Relaxed point defects in Ti2Sn3O10 (P-421m)

Each is one defect in a periodic cell, named by the atoms that it adds and removes. Nearby atoms may have rearranged, and its site needn't be the most stable one. Unless it was free, the lattice is the bulk crystal's, which may come from another functional.

One interstitial Sn atom (O80Sn25Ti16, charge +2), loosely relaxed in r2SCAN:
121
Lattice="9.3872 0 0 0 9.3872 0 0 0 15.5526" pbc="T T T"
O 3.22 0.926 0.74
Sn 0.322 2.283 0.719
Ti 6.926 2.297 0.702
Ti 4.419 2.416 0.685
O 1.53 3.85 0.745
O 6.029 3.96 0.743
O 3.331 5.61 0.747
O 8.064 5.585 0.745
Ti 0.124 6.992 0.693
Ti 4.634 7.02 0.687
O 1.456 8.474 0.746
O 6.132 8.463 0.742
O 8.086 0.75 0.755
O 5.775 1.49 2.09
O 8.325 3.132 2.084
O 3.738 3.277 2.236
Ti 7.035 4.868 2.243
O 1.018 6.134 2.176
O 5.686 6.171 2.193
O 3.785 7.942 2.17
O 8.48 7.891 2.194
Ti 2.402 9.308 2.244
O 1.04 1.37 2.312
Ti 2.4 4.748 2.253
Ti 7.116 9.159 2.26
O 3.371 0.834 3.704
O 7.971 0.835 3.715
Sn 4.773 2.332 3.746
O 1.397 3.834 3.69
O 6.177 3.827 3.706
O 3.282 5.576 3.742
O 8.017 5.566 3.731
O 1.507 8.467 3.736
O 6.147 8.477 3.743
Sn 9.357 2.336 3.77
Sn 0.072 7.014 3.79
Sn 4.7 7.038 3.791
O 0.958 1.449 5.345
O 3.804 3.217 5.338
Sn 2.399 0.024 5.359
O 5.673 1.445 5.357
O 8.481 3.228 5.371
Sn 2.365 4.642 5.361
Sn 7.07 4.681 5.368
O 0.968 6.111 5.378
O 5.652 6.129 5.357
O 3.801 7.938 5.379
O 8.506 7.924 5.358
Sn 7.085 9.376 5.373
O 3.308 0.901 6.974
O 8.003 0.883 6.974
Sn 0.041 2.319 6.98
Sn 4.733 2.34 6.975
O 1.46 3.763 6.976
O 6.151 3.784 6.97
O 3.304 5.567 6.956
O 8.001 5.589 6.965
Sn 0.043 7.033 6.98
Sn 4.726 7.016 6.979
O 1.464 8.483 6.956
O 6.154 8.464 6.964
O 0.957 1.416 8.585
O 5.651 1.428 8.584
O 3.812 3.243 8.585
O 8.504 3.236 8.58
Sn 2.388 4.681 8.574
Sn 7.086 4.683 8.574
O 0.964 6.124 8.586
O 5.65 6.115 8.583
O 3.804 7.921 8.586
O 8.507 7.933 8.585
Sn 2.384 9.365 8.574
Sn 7.069 9.365 8.572
O 3.299 0.905 10.19
O 7.998 0.884 10.186
Sn 0.034 2.323 10.172
Sn 4.732 2.342 10.186
O 1.459 3.76 10.191
O 6.156 3.783 10.189
O 3.296 5.571 10.205
O 7.999 5.588 10.2
Sn 0.042 7.032 10.183
Sn 4.726 7.011 10.181
O 1.468 8.478 10.208
O 6.153 8.457 10.19
Sn 2.398 0.022 11.792
O 0.921 1.453 11.849
O 5.653 1.456 11.824
O 3.826 3.209 11.849
O 8.493 3.21 11.817
Sn 2.37 4.64 11.791
Sn 7.063 4.682 11.786
O 0.948 6.123 11.822
O 5.623 6.133 11.832
O 3.823 7.926 11.817
O 8.528 7.922 11.832
Sn 7.074 9.369 11.771
Ti 4.794 2.341 13.325
Ti 9.317 2.287 13.279
Ti 0.098 7.044 13.279
Ti 4.688 7.032 13.281
O 3.403 0.874 13.4
O 7.996 0.886 13.389
O 1.352 3.792 13.423
O 6.139 3.783 13.407
O 3.319 5.625 13.362
O 8.045 5.623 13.366
O 1.459 8.429 13.363
O 6.12 8.419 13.351
O 1.019 1.368 14.659
O 3.719 3.275 14.725
Ti 2.371 4.707 14.76
Ti 7.062 4.884 14.793
O 0.99 6.152 14.8
O 5.66 6.179 14.797
O 3.798 7.918 14.801
O 8.509 7.892 14.806
Ti 7.095 9.138 14.796
Ti 2.403 9.353 14.8
O 5.749 1.521 14.894
O 8.309 3.107 14.917

One interstitial Sn atom (O80Sn25Ti16, charge +3, atomic moments summing to 0.9 μB), loosely relaxed in r2SCAN:
121
Lattice="9.3872 0 0 0 9.3872 0 0 0 15.5526" pbc="T T T"
O 8.076 0.759 0.746
O 3.218 0.912 0.738
Sn 0.328 2.282 0.715
Ti 6.929 2.308 0.709
Ti 4.351 2.4 0.687
O 1.545 3.843 0.744
O 6.04 3.958 0.749
O 3.332 5.607 0.746
O 8.043 5.595 0.746
Ti 0.131 7.01 0.697
Ti 4.626 7.014 0.687
O 1.449 8.473 0.743
O 6.145 8.461 0.743
O 5.772 1.506 2.074
O 8.321 3.128 2.077
O 3.741 3.27 2.228
O 1.01 6.135 2.172
O 5.688 6.181 2.197
O 3.78 7.941 2.165
O 8.48 7.889 2.198
O 1.039 1.366 2.308
Ti 2.39 4.759 2.263
Ti 7.034 4.885 2.258
Ti 7.114 9.153 2.272
Ti 2.391 9.3 2.267
O 3.371 0.832 3.697
O 7.966 0.832 3.704
Sn 4.779 2.332 3.749
O 1.402 3.834 3.682
O 6.174 3.834 3.698
O 3.282 5.575 3.737
O 8.019 5.56 3.73
O 1.507 8.465 3.737
O 6.141 8.487 3.739
Sn 9.357 2.335 3.768
Sn 0.07 7.012 3.799
Sn 4.695 7.043 3.796
O 0.959 1.449 5.34
O 3.804 3.215 5.333
Sn 2.402 0.027 5.368
O 5.677 1.446 5.353
O 8.478 3.226 5.365
Sn 2.369 4.641 5.367
Sn 7.066 4.677 5.375
O 0.971 6.109 5.376
O 5.656 6.133 5.352
O 3.798 7.94 5.378
O 8.503 7.924 5.356
Sn 7.088 9.378 5.38
O 3.311 0.902 6.977
O 8.007 0.884 6.975
Sn 0.042 2.322 6.979
Sn 4.734 2.34 6.974
O 1.461 3.763 6.975
O 6.148 3.785 6.972
O 3.309 5.567 6.955
O 8.003 5.587 6.963
Sn 0.045 7.031 6.98
Sn 4.728 7.017 6.979
O 1.463 8.482 6.955
O 6.153 8.467 6.964
O 0.961 1.416 8.583
O 5.656 1.429 8.583
O 3.812 3.243 8.582
O 8.503 3.237 8.579
Sn 2.391 4.683 8.574
Sn 7.088 4.686 8.574
O 0.967 6.123 8.586
O 5.655 6.118 8.583
O 3.805 7.922 8.587
O 8.505 7.932 8.584
Sn 2.384 9.363 8.573
Sn 7.071 9.365 8.572
O 3.303 0.908 10.19
O 8.003 0.883 10.189
Sn 0.036 2.324 10.164
Sn 4.734 2.343 10.175
O 1.463 3.756 10.193
O 6.153 3.784 10.191
O 3.303 5.57 10.21
O 8.003 5.588 10.204
Sn 0.043 7.033 10.175
Sn 4.73 7.012 10.177
O 1.467 8.479 10.212
O 6.154 8.46 10.196
Sn 2.405 0.024 11.784
O 5.655 1.464 11.83
O 8.495 3.204 11.821
Sn 2.373 4.639 11.785
Sn 7.065 4.677 11.779
O 0.948 6.122 11.824
O 5.632 6.141 11.843
O 3.826 7.925 11.821
O 8.528 7.915 11.842
Sn 7.078 9.373 11.769
O 0.922 1.45 11.853
O 3.832 3.207 11.857
Ti 4.802 2.349 13.309
Ti 9.32 2.276 13.27
Ti 0.098 7.036 13.264
Ti 4.682 7.026 13.274
O 3.404 0.875 13.406
O 7.994 0.882 13.399
O 1.36 3.79 13.426
O 6.137 3.786 13.408
O 3.319 5.625 13.365
O 8.054 5.605 13.369
O 1.464 8.42 13.359
O 6.111 8.443 13.359
O 1.022 1.363 14.655
O 3.73 3.268 14.73
Ti 2.355 4.719 14.76
Ti 7.067 4.896 14.79
O 0.985 6.148 14.809
O 5.668 6.183 14.796
O 3.797 7.92 14.807
O 8.502 7.88 14.798
Ti 7.098 9.113 14.795
Ti 2.394 9.338 14.781
O 5.739 1.543 14.916
O 8.309 3.107 14.923

O in place of one Ti atom (O81Sn24Ti15, charge -2, atomic moments summing to 1.8 μB), loosely relaxed in r2SCAN:
120
Lattice="9.3872 0 0 0 9.3872 0 0 0 15.5526" pbc="T T T"
O 8.933 2.804 0.344
O 7.867 0.777 0.737
O 3.262 0.917 0.716
Ti 4.698 2.356 0.724
O 6.102 3.808 0.712
O 1.57 3.868 0.737
O 7.927 5.632 0.712
O 3.289 5.654 0.728
Ti 9.376 7.035 0.724
O 6.081 8.445 0.728
O 1.429 8.472 0.716
Ti 4.611 7.124 0.814
Ti 7.045 0.008 2.167
Ti 2.233 0.115 2.212
O 5.629 1.426 2.16
O 3.766 3.277 2.16
Ti 2.338 4.688 2.167
Ti 7.042 4.692 2.194
O 0.92 6.104 2.16
O 5.599 6.135 2.158
O 3.745 7.989 2.195
O 8.457 7.967 2.16
O 0.997 1.351 2.301
O 8.31 3.425 2.359
O 3.289 0.881 3.745
O 7.927 0.891 3.713
Sn 9.368 2.366 3.678
O 1.456 3.808 3.713
O 3.257 5.605 3.743
O 1.465 8.446 3.745
O 6.129 8.477 3.743
Sn 4.692 2.351 3.754
O 6.057 3.856 3.752
O 7.878 5.677 3.752
Sn 4.696 7.038 3.768
Sn 9.383 7.042 3.754
Sn 2.341 0.006 5.337
O 0.905 1.442 5.336
O 8.473 3.261 5.345
Sn 2.353 4.695 5.335
Sn 7.035 4.7 5.34
Sn 7.039 9.382 5.335
O 5.621 1.448 5.369
O 3.767 3.241 5.379
O 0.899 6.114 5.369
O 5.598 6.136 5.399
O 3.777 7.957 5.384
O 8.493 7.967 5.379
Sn 0.007 2.34 6.94
O 3.261 0.905 6.971
O 7.952 0.908 6.964
Sn 4.701 2.339 6.976
O 1.439 3.782 6.964
O 6.132 3.78 6.969
O 3.252 5.604 6.973
O 7.954 5.603 6.969
Sn 0.008 7.034 6.976
Sn 4.682 7.052 6.983
O 1.442 8.474 6.971
O 6.13 8.482 6.973
O 0.913 1.434 8.574
O 5.614 1.434 8.59
O 3.79 3.25 8.587
O 8.479 3.255 8.554
Sn 2.352 4.684 8.579
Sn 7.047 4.687 8.574
O 0.913 6.12 8.59
O 5.615 6.119 8.572
O 3.792 7.943 8.606
O 8.484 7.944 8.587
Sn 2.353 9.382 8.578
Sn 7.05 9.383 8.579
O 3.273 0.901 10.186
O 7.968 0.896 10.188
Sn 4.704 2.347 10.21
Sn 9.37 2.365 10.173
O 1.452 3.766 10.188
O 6.141 3.779 10.186
O 3.269 5.589 10.189
O 7.956 5.594 10.186
Sn 0 7.03 10.21
Sn 4.738 6.997 10.202
O 1.446 8.461 10.186
O 6.145 8.466 10.189
O 0.935 1.413 11.762
O 5.629 1.462 11.816
O 3.804 3.235 11.833
O 8.512 3.223 11.807
Sn 2.358 4.683 11.814
Sn 7.073 4.661 11.819
O 0.885 6.105 11.817
O 5.619 6.116 11.831
O 3.82 7.915 11.788
O 8.499 7.93 11.833
Sn 2.386 9.348 11.795
Sn 7.051 9.377 11.814
O 3.366 0.89 13.336
Ti 0.159 2.191 13.298
Ti 4.652 7.084 13.347
O 1.457 8.368 13.336
O 7.987 0.945 13.392
Ti 4.699 2.299 13.368
O 1.401 3.747 13.392
O 6.133 3.747 13.413
O 3.298 5.647 13.361
O 7.987 5.601 13.413
Ti 0.047 7.035 13.369
O 6.087 8.436 13.361
O 1.043 1.304 14.541
O 5.614 1.434 14.817
O 3.795 3.249 14.788
O 8.448 3.286 14.831
Ti 6.845 4.888 14.831
O 0.914 6.12 14.817
O 5.564 6.17 14.798
O 8.486 7.939 14.787
O 3.774 7.959 14.783
Ti 2.364 4.678 14.866
Ti 2.348 9.384 14.873
Ti 7.058 9.373 14.865

O in place of one Ti atom (O81Sn24Ti15, charge -4), loosely relaxed in r2SCAN:
120
Lattice="9.3872 0 0 0 9.3872 0 0 0 15.5526" pbc="T T T"
O 3.494 0.792 0.61
O 7.856 0.858 0.737
Ti 4.717 2.236 0.702
O 6.136 3.787 0.717
O 1.476 3.939 0.699
O 3.294 5.63 0.727
O 7.948 5.633 0.721
Ti 0.048 7.005 0.708
Ti 4.738 7.031 0.711
O 1.45 8.427 0.715
O 6.118 8.461 0.727
O 1.585 1.593 1.592
Ti 7.087 0.003 2.143
O 3.766 3.275 2.126
Ti 2.355 4.656 2.106
O 3.77 7.999 2.146
O 5.626 1.427 2.19
Ti 7.084 4.647 2.158
O 0.908 6.099 2.17
O 5.598 6.121 2.166
O 8.459 7.987 2.169
Ti 2.339 9.379 2.185
O 8.347 3.409 2.336
O 0.64 0.981 2.507
O 3.23 0.91 3.744
Sn 4.664 2.369 3.739
Sn 9.287 2.415 3.75
O 1.452 3.75 3.703
O 3.222 5.606 3.734
Sn 9.369 7.043 3.746
Sn 4.655 7.053 3.732
O 6.114 8.469 3.736
O 7.848 0.938 3.763
O 6.062 3.837 3.76
O 7.874 5.679 3.763
O 1.546 8.333 3.783
Sn 2.309 0.015 5.332
Sn 2.313 4.695 5.31
Sn 6.995 4.729 5.331
Sn 6.988 9.379 5.331
O 0.853 1.44 5.369
O 5.558 1.441 5.375
O 3.747 3.265 5.369
O 8.446 3.306 5.406
O 0.845 6.089 5.381
O 5.554 6.145 5.382
O 3.785 7.997 5.386
O 8.488 8 5.37
O 3.212 0.938 6.966
O 7.905 0.933 6.959
Sn 4.661 2.363 6.966
Sn 9.36 2.35 6.978
O 1.422 3.777 6.958
O 6.101 3.798 6.966
O 3.214 5.62 6.952
O 7.899 5.645 6.969
Sn 4.656 7.056 6.972
Sn 9.358 7.056 6.968
O 1.423 8.477 6.969
O 6.119 8.474 6.977
Sn 2.321 0.018 8.575
Sn 7.023 0.023 8.574
O 0.874 1.442 8.589
O 5.573 1.447 8.571
O 3.765 3.279 8.574
O 8.461 3.279 8.582
Sn 2.316 4.705 8.562
Sn 7.013 4.71 8.572
O 0.877 6.137 8.57
O 5.566 6.138 8.576
O 3.766 7.974 8.58
O 8.468 7.981 8.578
O 3.245 0.926 10.165
O 7.922 0.929 10.175
Sn 4.676 2.365 10.2
Sn 9.365 2.368 10.232
O 1.427 3.799 10.168
O 6.115 3.795 10.168
O 3.231 5.624 10.157
O 7.928 5.631 10.161
Sn 4.676 7.055 10.215
Sn 9.37 7.058 10.202
O 1.431 8.478 10.17
O 6.119 8.489 10.167
Sn 2.334 0.02 11.807
Sn 7.018 0.005 11.809
O 0.894 1.458 11.795
O 5.601 1.476 11.791
O 3.77 3.252 11.796
O 8.474 3.271 11.809
Sn 2.343 4.718 11.798
Sn 7.035 4.713 11.805
O 0.875 6.136 11.791
O 5.59 6.148 11.782
O 3.785 7.963 11.793
O 8.494 7.976 11.799
O 3.359 0.915 13.338
O 6.031 3.808 13.342
O 3.29 5.643 13.348
O 7.954 5.71 13.344
O 1.447 8.389 13.344
O 7.975 0.925 13.362
Ti 4.69 2.359 13.357
O 1.424 3.781 13.361
Ti 9.375 7.047 13.362
Ti 4.686 7.061 13.402
O 6.097 8.455 13.366
Ti 0.004 2.361 13.468
O 1.027 1.334 14.561
O 8.382 3.359 14.607
Ti 2.286 0.06 14.829
O 5.661 1.487 14.752
O 3.771 3.237 14.804
Ti 2.368 4.643 14.835
Ti 7.099 4.614 14.834
O 0.894 6.141 14.786
O 5.605 6.148 14.786
O 3.783 7.916 14.776
O 8.499 7.97 14.802
Ti 7.118 0.023 14.85

O in place of one Ti atom (O81Sn24Ti15, charge -6), loosely relaxed in r2SCAN:
120
Lattice="9.3872 0 0 0 9.3872 0 0 0 15.5526" pbc="T T T"
Ti 9.384 2.357 0.443
O 7.933 0.895 0.725
Ti 4.687 2.353 0.723
O 1.449 3.798 0.726
Ti -0.001 7.04 0.722
O 3.511 0.804 0.833
O 5.82 3.903 0.84
O 3.264 5.611 0.774
O 7.841 5.885 0.834
Ti 4.692 7.039 0.813
O 1.551 8.196 0.84
O 6.122 8.47 0.773
Ti 7.124 4.603 2.039
Ti 2.268 0.072 2.061
Ti 2.353 4.699 2.12
Ti 7.036 9.382 2.118
O 5.705 1.461 2.187
O 3.664 3.225 2.198
O 0.882 6.02 2.193
O 5.622 6.116 2.204
O 3.774 7.964 2.21
O 8.505 8.06 2.193
O 0.967 1.382 2.28
O 8.433 3.304 2.295
O 3.287 0.871 3.731
O 7.945 0.901 3.749
Sn 4.693 2.343 3.729
O 6.102 3.81 3.723
O 3.25 5.593 3.734
O 7.918 5.627 3.723
Sn 9.384 7.036 3.729
O 1.468 8.443 3.731
O 6.141 8.486 3.734
Sn 0.009 2.339 3.75
O 1.445 3.789 3.753
Sn 4.7 7.035 3.752
Sn 7.046 0.002 5.31
Sn 2.346 4.689 5.31
Sn 7.042 4.687 5.285
Sn 2.35 9.378 5.292
O 0.915 1.429 5.391
O 5.61 1.438 5.365
O 3.78 3.251 5.365
O 8.478 3.252 5.388
O 0.908 6.123 5.365
O 5.606 6.128 5.379
O 3.789 7.943 5.379
O 8.48 7.952 5.365
O 3.268 0.897 6.935
O 7.955 0.909 6.939
O 1.437 3.781 6.939
O 6.122 3.79 6.934
O 3.253 5.595 6.949
O 7.944 5.608 6.932
O 1.447 8.464 6.937
O 6.138 8.483 6.948
Sn 0.002 2.344 6.99
Sn 4.695 2.345 6.951
Sn 0 7.037 6.951
Sn 4.697 7.037 6.964
Sn 2.34 0.007 8.544
Sn 7.058 0.015 8.547
O 5.629 1.456 8.545
O 3.759 3.234 8.543
Sn 2.332 4.677 8.547
Sn 7.051 4.683 8.542
O 0.891 6.105 8.545
O 5.608 6.133 8.547
O 3.788 7.95 8.547
O 8.497 7.972 8.544
O 0.911 1.439 8.575
O 8.481 3.253 8.574
O 3.341 0.851 10.111
O 7.934 0.889 10.148
O 1.458 3.805 10.148
O 6.044 3.843 10.107
O 3.271 5.616 10.119
O 7.892 5.687 10.109
O 1.495 8.393 10.11
O 6.123 8.47 10.124
Sn 4.694 2.346 10.18
Sn -0.001 7.04 10.18
Sn 4.699 7.043 10.191
Sn 0.003 2.348 10.31
O 8.39 3.333 11.65
O 0.987 1.355 11.657
O 5.582 1.444 11.779
O 3.808 3.251 11.776
Sn 2.389 4.734 11.757
Sn 7.033 4.698 11.764
O 5.596 6.14 11.781
O 0.904 6.154 11.776
O 3.792 7.943 11.78
O 8.483 7.926 11.779
Sn 2.35 9.382 11.766
Sn 7.01 9.356 11.764
O 7.855 0.816 13.334
O 1.538 3.888 13.32
O 3.328 5.675 13.349
O 1.442 8.393 13.349
O 6.062 8.41 13.346
O 3.332 0.908 13.353
Ti 4.69 2.341 13.364
O 6.051 3.789 13.352
O 7.95 5.673 13.355
Ti 0.002 7.037 13.364
Ti 4.689 7.048 13.41
O 9.377 2.404 14.333
Ti 7.122 0.08 14.747
Ti 2.263 4.609 14.742
O 5.629 1.485 14.785
O 3.745 3.207 14.78
Ti 6.947 4.776 14.778
O 0.862 6.098 14.784
O 5.563 6.175 14.836
O 3.824 7.912 14.837
O 8.526 7.981 14.782
Ti 2.415 9.307 14.785
O 1.282 1.007 15.441
O 8.015 3.661 15.51

O in place of one Ti atom (O81Sn24Ti15, charge -1, atomic moments summing to 0.9 μB), loosely relaxed in r2SCAN:
120
Lattice="9.3872 0 0 0 9.3872 0 0 0 15.5526" pbc="T T T"
O 8.932 2.805 0.337
O 7.864 0.776 0.74
O 3.263 0.923 0.719
Ti 4.701 2.355 0.725
O 6.1 3.805 0.714
O 1.572 3.87 0.739
O 7.929 5.634 0.714
O 3.295 5.659 0.73
Ti 9.378 7.033 0.724
O 6.076 8.439 0.73
O 1.424 8.471 0.719
Ti 4.608 7.128 0.806
Ti 7.048 0.008 2.177
Ti 2.232 0.115 2.22
O 5.628 1.425 2.159
O 3.768 3.279 2.159
Ti 2.338 4.686 2.177
Ti 7.043 4.69 2.205
O 0.922 6.106 2.159
O 5.598 6.136 2.155
O 3.742 7.992 2.192
O 8.455 7.966 2.159
O 0.993 1.355 2.291
O 8.311 3.424 2.357
O 3.282 0.883 3.739
O 7.926 0.888 3.71
Sn 9.369 2.365 3.682
O 1.459 3.808 3.71
O 6.058 3.856 3.747
O 3.257 5.605 3.739
O 7.878 5.676 3.747
O 1.463 8.453 3.739
O 6.129 8.477 3.739
Sn 4.692 2.351 3.759
Sn 4.694 7.041 3.772
Sn 9.384 7.042 3.759
Sn 2.34 0.007 5.344
O 0.904 1.443 5.334
O 8.473 3.261 5.341
Sn 2.355 4.697 5.341
Sn 7.035 4.7 5.347
Sn 7.038 9.38 5.341
O 5.62 1.446 5.364
O 3.768 3.241 5.376
O 0.901 6.114 5.364
O 5.598 6.136 5.395
O 3.775 7.959 5.38
O 8.493 7.966 5.376
Sn 0.006 2.341 6.943
O 3.262 0.906 6.971
O 7.954 0.908 6.963
Sn 4.702 2.337 6.977
O 1.439 3.78 6.963
O 6.131 3.779 6.968
O 3.254 5.605 6.974
O 7.955 5.603 6.968
Sn 0.01 7.032 6.976
Sn 4.682 7.052 6.983
O 1.441 8.473 6.972
O 6.13 8.48 6.974
O 0.914 1.433 8.574
O 5.617 1.431 8.591
O 3.792 3.249 8.589
O 8.478 3.257 8.556
Sn 2.353 4.682 8.577
Sn 7.047 4.687 8.572
O 0.915 6.117 8.591
O 5.616 6.118 8.573
O 3.791 7.943 8.606
O 8.485 7.943 8.589
Sn 2.353 9.381 8.579
Sn 7.053 9.382 8.577
O 3.275 0.9 10.19
O 7.968 0.896 10.192
Sn 4.706 2.344 10.205
Sn 9.371 2.364 10.165
O 1.451 3.767 10.193
O 6.142 3.778 10.191
O 3.27 5.588 10.193
O 7.956 5.593 10.191
Sn 0.004 7.028 10.205
Sn 4.735 6.999 10.195
O 1.447 8.46 10.19
O 6.146 8.464 10.193
O 0.934 1.414 11.762
O 5.628 1.461 11.824
O 3.808 3.233 11.837
O 8.513 3.221 11.813
Sn 2.36 4.683 11.812
Sn 7.073 4.662 11.816
O 0.886 6.107 11.824
O 5.616 6.118 11.836
O 3.819 7.916 11.791
O 8.501 7.926 11.837
Sn 2.385 9.349 11.792
Sn 7.052 9.375 11.812
O 3.363 0.893 13.342
Ti 0.151 2.199 13.281
Ti 4.654 7.082 13.332
O 1.454 8.372 13.342
O 7.991 0.943 13.394
Ti 4.702 2.306 13.357
O 1.403 3.743 13.394
O 6.133 3.747 13.416
O 3.301 5.646 13.365
O 7.987 5.601 13.416
Ti 0.04 7.031 13.357
O 6.088 8.433 13.365
O 1.042 1.304 14.54
O 5.618 1.431 14.816
O 3.795 3.253 14.79
O 8.446 3.287 14.83
Ti 6.843 4.89 14.832
O 0.916 6.116 14.816
O 5.563 6.171 14.798
O 8.481 7.94 14.79
O 3.768 7.966 14.783
Ti 2.34 0.005 14.865
Ti 2.362 4.674 14.866
Ti 7.062 9.374 14.865

O in place of one Ti atom (O81Sn24Ti15, charge -3, atomic moments summing to 0.9 μB), loosely relaxed in r2SCAN:
120
Lattice="9.3872 0 0 0 9.3872 0 0 0 15.5526" pbc="T T T"
O 7.871 0.792 0.749
O 3.291 0.903 0.744
Ti 4.69 2.343 0.726
O 6.101 3.807 0.711
O 1.555 3.865 0.749
O 7.927 5.633 0.71
O 3.278 5.652 0.741
Ti 0.003 7.043 0.726
O 1.444 8.443 0.745
O 6.083 8.457 0.741
Ti 4.627 7.109 0.824
Ti 7.052 0.018 2.168
Ti 2.251 0.096 2.208
O 5.642 1.434 2.177
O 3.765 3.276 2.168
Ti 7.097 4.637 2.197
Ti 2.329 4.682 2.168
O 0.913 6.091 2.177
O 5.603 6.132 2.155
O 3.753 7.982 2.213
O 8.457 7.969 2.168
O 1.015 1.333 2.305
O 8.326 3.408 2.377
O 7.936 0.886 3.73
Sn -0.001 2.348 3.682
O 1.461 3.798 3.731
O 3.297 0.878 3.763
Sn 4.691 2.355 3.758
O 6.054 3.854 3.768
O 3.261 5.6 3.76
O 7.88 5.68 3.768
Sn 4.714 7.02 3.772
Sn 9.38 7.043 3.758
O 1.469 8.437 3.763
O 6.134 8.473 3.76
Sn 2.355 4.695 5.341
Sn 7.048 4.687 5.342
Sn 2.352 9.383 5.341
Sn 7.04 9.379 5.342
O 0.913 1.434 5.356
O 5.624 1.449 5.379
O 3.768 3.238 5.393
O 8.484 3.25 5.361
O 0.898 6.11 5.379
O 5.609 6.125 5.414
O 3.786 7.948 5.392
O 8.496 7.967 5.393
O 3.265 0.899 6.981
O 7.954 0.907 6.973
Sn 0.01 2.337 6.957
Sn 4.704 2.336 6.98
O 1.44 3.781 6.974
O 6.139 3.774 6.977
O 3.251 5.602 6.983
O 7.96 5.595 6.977
Sn 0.011 7.031 6.981
Sn 4.69 7.044 6.985
O 1.448 8.469 6.981
O 6.132 8.483 6.983
O 0.914 1.434 8.588
O 5.614 1.433 8.595
O 3.793 3.248 8.589
O 8.487 3.247 8.579
Sn 2.351 4.681 8.586
Sn 7.052 4.682 8.58
O 0.914 6.121 8.595
O 5.614 6.121 8.579
O 3.793 7.941 8.604
O 8.486 7.941 8.589
Sn 2.353 9.382 8.589
Sn 7.054 9.384 8.586
O 3.267 0.906 10.188
O 7.968 0.894 10.188
Sn 4.704 2.346 10.218
Sn 9.383 2.352 10.22
O 1.454 3.768 10.188
O 6.133 3.786 10.182
O 3.261 5.592 10.189
O 7.949 5.601 10.182
Sn 0.001 7.03 10.218
Sn 4.726 7.008 10.212
O 1.441 8.468 10.188
O 6.142 8.474 10.189
O 0.91 1.438 11.812
O 5.654 1.48 11.81
O 3.785 3.227 11.82
O 8.498 3.236 11.813
Sn 2.354 4.68 11.824
Sn 7.058 4.677 11.824
O 0.867 6.08 11.81
O 5.605 6.13 11.816
O 3.8 7.935 11.781
O 8.507 7.949 11.82
Sn 2.351 9.383 11.815
Sn 7.055 9.381 11.824
O 3.433 0.869 13.317
Ti 4.632 7.104 13.347
O 1.478 8.301 13.317
O 7.985 0.936 13.408
Ti 0.084 2.266 13.426
Ti 4.703 2.309 13.368
O 1.41 3.75 13.407
O 6.047 3.806 13.386
O 3.29 5.647 13.366
O 7.929 5.686 13.386
Ti 0.037 7.031 13.368
O 6.087 8.444 13.365
O 1.153 1.192 14.454
O 8.276 3.451 14.483
O 5.627 1.452 14.819
O 3.782 3.237 14.803
O 0.895 6.107 14.82
O 5.543 6.191 14.803
O 3.787 7.947 14.787
O 8.497 7.952 14.803
Ti 2.358 4.672 14.878
Ti 6.83 4.903 14.855
Ti 2.363 9.369 14.868
Ti 7.066 9.379 14.877
O 8.959 2.781 15.394
